Relaxed point defects in Th3Rh7Be2 (R-3m)

Each is one defect in a periodic cell, named by the atoms that it adds and removes. Nearby atoms may have rearranged, and its site needn't be the most stable one. Unless it was free, the lattice is the bulk crystal's, which may come from another functional.

One Th vacancy (Be8Rh28Th11), relaxed in r2SCAN:
47
Lattice="-5.4143 -3.126 7.8304 0 6.2519 7.8304 -5.4143 3.126 -7.8304" pbc="T T T"
Th -5.414 3.126 -7.358
Rh -6.785 2.335 -1.656
Rh -4.044 2.335 -1.656
Rh -5.414 4.709 -1.656
Be -8.161 1.54 0.011
Be -2.667 1.54 0.011
Be -5.414 3.126 0.039
Be -5.414 6.298 0.011
Rh -8.054 -0.029 1.712
Rh -2.774 -0.029 1.712
Rh -6.764 2.347 1.708
Rh -4.065 2.347 1.708
Rh -9.467 2.417 1.712
Rh -1.362 2.417 1.712
Rh -5.414 4.684 1.708
Rh -6.827 6.99 1.712
Rh -4.002 6.99 1.712
Th -5.414 0.153 3.423
Th -7.989 4.613 3.423
Th -2.84 4.613 3.423
Rh -5.414 3.126 3.91
Th -8.711 1.223 4.242
Th -2.117 1.223 4.242
Th -5.414 6.933 4.242
Rh -5.414 1.575 6.04
Rh -6.757 3.901 6.04
Rh -4.071 3.901 6.04
Rh -6.761 -0.789 6.147
Rh -4.068 -0.789 6.147
Rh -9.478 3.918 6.147
Rh -1.35 3.918 6.147
Rh -8.132 6.25 6.147
Rh -2.697 6.25 6.147
Th -8.087 1.583 7.745
Th -2.742 1.583 7.745
Be -5.414 3.126 7.745
Th -5.414 6.212 7.745
Be -5.414 0.061 7.833
Be -8.069 4.658 7.833
Be -2.76 4.658 7.833
Rh -5.414 1.599 9.538
Rh -6.737 3.89 9.538
Rh -4.092 3.89 9.538
Rh -5.414 0.102 11.739
Rh -8.033 4.638 11.739
Rh -2.795 4.638 11.739
Th -5.414 3.126 12.544
